Relaxed structures: CrRu2In

In CrRu2In, every Cr atom was replaced by Fe or Nb. Each began in the structure of CrRu2In, and the atoms and the lattice relaxed within its symmetry.

NbRu2In (R-3m), held on the lattice of CrRu2In, relaxed in PBEsol:
{"group": "R-3m", "cell": {"a": 4.332, "c": 10.656}, "sites": [["In", "3b", 0, 0, 0.5], ["Nb", "3a", 0, 0, 0], ["Ru", "6c", 0, 0, 0.2501]]}

NbRu2In (R-3m), held on the lattice of CrRu2In, relaxed in r2SCAN:
{"group": "R-3m", "cell": {"a": 4.387, "c": 10.76}, "sites": [["In", "3b", 0, 0, 0.5], ["Nb", "3a", 0, 0, 0], ["Ru", "6c", 0, 0, 0.25]]}
